Relaxed crystal structures

ThCuGe (P63/mmc), relaxed in r2SCAN:
{"group": "P6_3/mmc", "cell": {"a": 4.166, "c": 8.326}, "sites": [["Th", "2a", 0, 0, 0], ["Cu", "2c", "1/3", "2/3", 0.25], ["Ge", "2d", "1/3", "2/3", 0.75]]}

AcCuGe (P63/mmc), relaxed in r2SCAN:
{"group": "P6_3/mmc", "cell": {"a": 4.377, "c": 8.676}, "sites": [["Ac", "2a", 0, 0, 0], ["Cu", "2c", "1/3", "2/3", 0.25], ["Ge", "2d", "1/3", "2/3", 0.75]]}
